Relaxed structures: P4/mmm BaNb4O6(100) on Cmcm AgCuS(010)

2 cells of BaNb4O6(100) on 2 of AgCuS(010), with [001] along [100]; the film is strained by −3.0% and −4.0% in the plane and +2.0% along its normal. The learned potential PET-MAD placed the film on the substrate, for up to three pairs of terminations. DFT then relaxed up to 6 Å on each side of the interface, with the rest of the substrate held and the rest of the film rigid, and the same atoms of each slab alone.

The interface (28 Ag, 6 Ba, 28 Cu, 24 Nb, 36 O and 28 S atoms), relaxed in r2SCAN+rVV10:
150
Lattice="7.8679 0 0 0 8.1124 0 0 0 50.4" pbc="T T F"
S 0.013 6.081 7.656
S 3.947 6.081 7.656
Cu 1.98 6.078 8.713
Cu 5.914 6.078 8.713
Ag 0.013 4.114 9.077
Ag 3.947 4.114 9.077
Ag 0.008 8.044 9.081
Ag 3.942 8.044 9.081
Cu 1.973 2.011 9.607
Cu 5.907 2.011 9.607
S 0.005 2.028 10.362
S 3.939 2.028 10.362
S 1.974 6.084 11.058
S 5.908 6.084 11.058
Cu 0.008 6.078 12.137
Cu 3.942 6.078 12.137
Ag 1.974 4.082 12.46
Ag 5.908 4.082 12.46
Ag 1.966 8.078 12.474
Ag 5.9 8.078 12.474
Cu 3.933 2.024 12.685
Cu 7.867 2.024 12.685
S 1.967 2.028 13.778
S 5.901 2.028 13.778
S 0 6.084 14.415
S 3.934 6.084 14.415
Cu 1.967 6.084 15.5
Cu 5.901 6.084 15.5
Ag 0 0 15.776
Ag 3.934 0 15.776
Ag 0 4.056 15.776
Ag 3.934 4.056 15.776
Cu 1.967 2.028 16.052
Cu 5.901 2.028 16.052
S 0 2.028 17.138
S 3.934 2.028 17.138
S 1.967 6.084 17.774
S 5.901 6.084 17.774
Cu 0 6.084 18.859
Cu 3.934 6.084 18.859
Ag 1.967 0 19.135
Ag 5.901 0 19.135
Ag 1.967 4.056 19.135
Ag 5.901 4.056 19.135
Cu 0 2.028 19.412
Cu 3.934 2.028 19.412
S 1.967 2.028 20.497
S 5.901 2.028 20.497
S 0 6.084 21.133
S 3.934 6.084 21.133
Cu 1.967 6.084 22.218
Cu 5.901 6.084 22.218
Ag 0 0 22.495
Ag 3.934 0 22.495
Ag 0 4.056 22.495
Ag 3.934 4.056 22.495
Cu 1.967 2.028 22.771
Cu 5.901 2.028 22.771
S 0 2.028 23.856
S 3.934 2.028 23.856
S 1.967 6.084 24.492
S 5.901 6.084 24.492
Ag 5.913 3.913 25.601
Cu 3.958 6.086 25.603
Cu 0.016 6.141 25.668
Ag 1.951 0.018 25.865
Ag 1.912 4.142 25.971
Ag 5.912 8.023 26.049
Cu 3.974 2.049 26.138
Cu 7.843 1.97 26.116
S 1.966 2.067 27.236
S 5.912 1.988 27.342
S 3.892 6.6 27.823
Ag 7.535 3.964 27.946
Ag 4.147 4.174 27.895
S 7.533 6.407 27.91
Cu 1.776 6.671 28.277
Cu 5.661 7.229 29.048
Cu 1.105 1.951 29.337
Ag 3.175 0.42 29.614
Cu 5.684 1.343 29.826
Ag 0.163 7.801 30.108
S 4.207 3.14 30.166
S 0.201 3.694 30.512
O 2.25 5.686 32.01
O 5.968 5.678 31.993
Nb 0.193 1.701 32.112
Nb 2.315 3.644 32.143
Nb 5.916 3.648 32.113
Nb 6.032 7.709 32.09
Nb 0.177 5.628 32.231
Nb 2.138 7.706 32.181
O 2.259 1.631 32.345
O 5.979 1.625 32.308
O 4.105 7.686 32.446
O 4.119 3.693 32.851
O 0.176 1.622 34.25
Nb 0.178 3.626 34.224
Nb 0.155 7.717 34.172
Ba 4.117 1.583 34.346
O 2.184 3.733 34.312
O 6.045 3.723 34.315
O 0.163 5.683 34.269
O 2.21 7.687 34.323
O 5.992 7.694 34.329
Ba 4.118 5.743 34.352
O 2.257 1.635 36.392
O 5.962 1.637 36.402
Nb 0.175 1.653 36.441
Nb 2.112 3.666 36.426
Nb 6.11 3.667 36.43
Nb 0.174 5.684 36.44
O 2.253 5.696 36.414
O 5.965 5.696 36.418
Nb 2.097 7.722 36.438
Nb 6.119 7.724 36.437
O 4.111 3.658 36.481
O 4.107 7.723 36.492
Nb 0.176 3.667 38.515
Nb 0.176 7.723 38.515
O 0.172 1.638 38.56
Ba 4.111 1.638 38.55
O 2.242 3.662 38.55
O 5.979 3.671 38.551
O 0.172 5.694 38.56
Ba 4.111 5.694 38.55
O 2.242 7.718 38.55
O 5.979 7.728 38.551
O 2.257 1.638 40.661
O 5.961 1.64 40.659
Nb 2.103 3.667 40.734
Nb 6.114 3.668 40.732
O 2.257 5.694 40.661
O 5.961 5.696 40.659
Nb 2.103 7.723 40.734
Nb 6.114 7.725 40.732
Nb 0.174 1.635 40.766
O 4.109 3.669 40.766
Nb 0.174 5.691 40.766
O 4.109 7.725 40.766
Nb 0.177 3.671 42.738
Nb 0.177 7.727 42.738
O 0.173 1.639 42.85
Ba 4.112 1.636 42.774
O 2.24 3.662 42.785
O 5.977 3.665 42.783
O 0.173 5.695 42.85
Ba 4.112 5.692 42.774
O 2.24 7.718 42.785
O 5.977 7.721 42.783

The strained slab of P4/mmm BaNb4O6(100) alone (6 Ba, 24 Nb and 36 O atoms), relaxed in r2SCAN+rVV10:
66
Lattice="7.8679 0 0 0 8.1124 0 0 0 25.6" pbc="T T F"
O 2.286 1.701 7.407
O 6.105 1.7 7.423
O 2.285 5.757 7.407
O 6.105 5.757 7.424
Nb 0.264 1.702 7.812
Nb 2.215 3.729 7.798
Nb 6.183 3.728 7.803
Nb 0.264 5.758 7.812
Nb 2.215 7.785 7.798
Nb 6.183 7.785 7.803
O 4.197 3.728 7.881
O 4.197 7.784 7.881
Ba 4.201 1.701 9.843
Nb 0.268 3.729 9.768
O 2.344 3.729 9.825
O 6.058 3.729 9.827
Ba 4.201 5.757 9.843
Nb 0.268 7.785 9.768
O 2.344 7.785 9.825
O 6.058 7.785 9.827
O 0.266 1.701 9.858
O 0.266 5.757 9.858
O 2.353 1.7 11.929
O 6.049 1.701 11.931
O 2.353 5.756 11.929
O 6.049 5.758 11.931
Nb 0.267 1.701 12.039
Nb 2.198 3.728 12.01
O 4.201 3.729 12.029
Nb 6.205 3.729 12.011
Nb 0.267 5.757 12.039
Nb 2.198 7.784 12.01
O 4.201 7.785 12.029
Nb 6.205 7.786 12.011
O 0.264 1.7 14.125
Ba 4.203 1.701 14.116
Nb 0.268 3.729 14.08
O 2.334 3.724 14.116
O 6.071 3.734 14.117
O 0.264 5.756 14.125
Ba 4.203 5.757 14.116
Nb 0.268 7.785 14.08
O 2.334 7.78 14.116
O 6.071 7.79 14.117
O 2.349 1.7 16.227
O 6.053 1.702 16.225
O 2.349 5.756 16.227
O 6.053 5.758 16.225
Nb 0.266 1.697 16.331
Nb 2.195 3.729 16.299
O 4.201 3.731 16.331
Nb 6.206 3.731 16.298
Nb 0.266 5.754 16.331
Nb 2.195 7.785 16.299
O 4.201 7.787 16.331
Nb 6.206 7.787 16.298
Ba 4.204 1.699 18.34
Nb 0.269 3.733 18.303
O 6.069 3.728 18.349
Ba 4.204 5.755 18.34
Nb 0.269 7.789 18.303
O 6.069 7.784 18.349
O 0.266 1.702 18.415
O 2.332 3.724 18.35
O 0.266 5.758 18.415
O 2.332 7.78 18.35

The interface (28 Ag, 6 Ba, 28 Cu, 24 Nb, 36 O and 28 S atoms), relaxed in r2SCAN+rVV10:
150
Lattice="7.8679 0 0 0 8.1124 0 0 0 50.4" pbc="T T F"
S 0.013 6.081 6.856
S 3.947 6.081 6.856
Cu 1.98 6.078 7.913
Cu 5.914 6.078 7.913
Ag 0.013 4.114 8.276
Ag 3.947 4.114 8.276
Ag 0.008 8.044 8.28
Ag 3.942 8.044 8.28
Cu 1.973 2.011 8.807
Cu 5.907 2.011 8.807
S 0.005 2.028 9.562
S 3.939 2.028 9.562
S 1.974 6.084 10.257
S 5.908 6.084 10.257
Cu 0.008 6.078 11.337
Cu 3.942 6.078 11.337
Ag 1.974 4.082 11.659
Ag 5.908 4.082 11.659
Ag 1.966 8.078 11.674
Ag 5.9 8.078 11.674
Cu 3.933 2.024 11.885
Cu 7.867 2.024 11.885
S 1.967 2.028 12.978
S 5.901 2.028 12.978
S 0 6.084 13.615
S 3.934 6.084 13.615
Cu 1.967 6.084 14.7
Cu 5.901 6.084 14.7
Ag 0 0 14.976
Ag 3.934 0 14.976
Ag 0 4.056 14.976
Ag 3.934 4.056 14.976
Cu 1.967 2.028 15.252
Cu 5.901 2.028 15.252
S 0 2.028 16.337
S 3.934 2.028 16.337
S 1.967 6.084 16.974
S 5.901 6.084 16.974
Cu 0 6.084 18.059
Cu 3.934 6.084 18.059
Ag 1.967 0 18.335
Ag 5.901 0 18.335
Ag 1.967 4.056 18.335
Ag 5.901 4.056 18.335
Cu 0 2.028 18.611
Cu 3.934 2.028 18.611
S 1.967 2.028 19.697
S 5.901 2.028 19.697
S 0 6.084 20.333
S 3.934 6.084 20.333
Cu 1.967 6.084 21.418
Cu 5.901 6.084 21.418
Ag 0 0 21.694
Ag 3.934 0 21.694
Ag 0 4.056 21.694
Ag 3.934 4.056 21.694
Cu 1.967 2.028 21.97
Cu 5.901 2.028 21.97
S 0 2.028 23.056
S 3.934 2.028 23.056
S 1.967 6.084 23.692
S 5.901 6.084 23.692
Cu 3.938 6.061 24.752
Cu 7.863 6.146 24.772
Ag 5.925 0.005 25.088
Ag 1.866 4.107 25.147
Ag 6.012 4.077 25.097
Ag 1.96 8.083 25.148
Cu 0.01 2.016 25.32
Cu 3.939 2.041 25.365
S 1.957 2.046 26.442
S 5.921 2.043 26.443
S 7.764 6.322 26.985
S 4.048 5.999 27.052
Cu 1.951 6.091 27.427
Ag 4.024 0.013 28.186
Cu 5.927 5.907 28.189
Ag 4.007 3.912 28.271
Cu 1.919 1.954 28.701
Cu 5.984 1.994 28.727
Ag 7.549 7.288 29.63
S 3.93 1.928 29.681
Ag 7.389 4.455 29.693
S 0.018 1.839 29.791
Ba 3.908 3.922 32.167
Ba 3.907 8.045 32.165
Nb 7.834 1.92 32.397
O 7.824 3.955 32.366
O 2.03 5.984 32.428
Nb 7.771 5.982 32.384
O 7.821 8.007 32.377
O 2.04 1.926 32.48
O 5.753 1.927 32.482
O 5.692 5.985 32.457
Nb 1.906 1.927 34.445
Nb 5.888 1.927 34.448
Nb 7.825 3.961 34.429
Nb 1.91 5.983 34.389
Nb 5.873 5.983 34.426
Nb 7.825 8.005 34.434
O 3.895 1.928 34.485
O 3.884 5.983 34.497
O 2.036 3.959 34.561
O 5.747 3.958 34.569
O 2.037 8.007 34.562
O 5.746 8.009 34.571
Ba 3.891 3.964 36.601
O 7.83 3.955 36.626
Ba 3.891 8.004 36.601
O 7.83 8.012 36.629
O 2.038 1.928 36.683
O 5.755 1.928 36.684
Nb 7.83 1.928 36.669
O 2.034 5.984 36.679
O 5.758 5.984 36.679
Nb 7.834 5.983 36.677
Nb 1.893 1.929 38.741
Nb 5.897 1.93 38.741
Nb 7.828 3.954 38.742
Nb 1.893 5.985 38.741
Nb 5.897 5.986 38.741
Nb 7.828 8.01 38.742
O 3.895 1.932 38.762
O 2.043 3.958 38.788
O 5.747 3.958 38.788
O 3.895 5.988 38.762
O 2.043 8.014 38.788
O 5.747 8.014 38.788
O 2.036 1.927 40.946
O 5.753 1.93 40.941
Ba 3.897 3.958 40.872
O 7.816 3.954 40.871
O 2.036 5.983 40.946
O 5.753 5.986 40.941
Ba 3.897 8.014 40.872
O 7.816 8.01 40.871
Nb 7.829 1.927 40.992
Nb 7.829 5.983 40.992
O 3.885 1.935 42.905
Nb 7.817 3.949 42.942
O 3.885 5.992 42.905
Nb 7.817 8.005 42.942
Nb 1.891 1.93 42.981
Nb 5.891 1.935 42.972
Nb 1.891 5.987 42.981
Nb 5.891 5.991 42.972
O 5.863 3.962 43.495
O 5.863 8.018 43.495
O 1.876 3.962 43.558
O 1.876 8.018 43.558

The strained slab of P4/mmm BaNb4O6(100) alone (6 Ba, 24 Nb and 36 O atoms), relaxed in r2SCAN+rVV10:
66
Lattice="7.8679 0 0 0 8.1124 0 0 0 25.6" pbc="T T F"
O 7.827 3.961 7.2
O 7.827 8.017 7.2
O 2.035 1.933 7.271
O 5.751 1.933 7.271
Nb 7.826 1.933 7.303
Ba 3.893 3.961 7.285
O 2.035 5.989 7.271
O 5.751 5.989 7.271
Nb 7.826 5.989 7.303
Ba 3.893 8.017 7.285
Nb 1.882 1.933 9.294
O 3.893 1.933 9.294
Nb 5.903 1.933 9.295
Nb 7.827 3.961 9.299
Nb 1.882 5.989 9.294
O 3.893 5.989 9.294
Nb 5.903 5.989 9.295
Nb 7.827 8.018 9.299
O 2.044 3.961 9.397
O 5.741 3.961 9.396
O 2.044 8.017 9.397
O 5.741 8.017 9.396
O 2.031 1.933 11.51
O 5.755 1.933 11.507
Nb 7.827 1.933 11.525
Ba 3.894 3.962 11.476
O 7.827 3.961 11.478
O 2.031 5.99 11.51
O 5.755 5.99 11.507
Nb 7.827 5.989 11.525
Ba 3.894 8.018 11.476
O 7.827 8.017 11.478
Nb 1.89 1.934 13.593
O 3.893 1.937 13.615
Nb 5.895 1.935 13.593
O 2.04 3.963 13.641
O 5.744 3.963 13.64
Nb 7.826 3.959 13.595
Nb 1.89 5.991 13.593
O 3.893 5.993 13.615
Nb 5.895 5.991 13.593
O 2.04 8.019 13.641
O 5.744 8.019 13.64
Nb 7.826 8.015 13.595
Ba 3.894 3.963 15.724
O 7.813 3.959 15.723
Ba 3.894 8.019 15.724
O 7.813 8.015 15.723
O 2.034 1.932 15.798
O 5.75 1.935 15.793
Nb 7.827 1.932 15.845
O 2.034 5.988 15.798
O 5.75 5.991 15.793
Nb 7.827 5.988 15.845
Nb 1.888 1.936 17.834
O 3.882 1.941 17.757
Nb 5.888 1.94 17.825
Nb 7.814 3.954 17.794
Nb 1.888 5.992 17.834
O 3.882 5.997 17.757
Nb 5.888 5.996 17.825
Nb 7.814 8.011 17.794
O 5.861 3.967 18.348
O 5.861 8.024 18.348
O 1.874 3.967 18.41
O 1.874 8.023 18.41
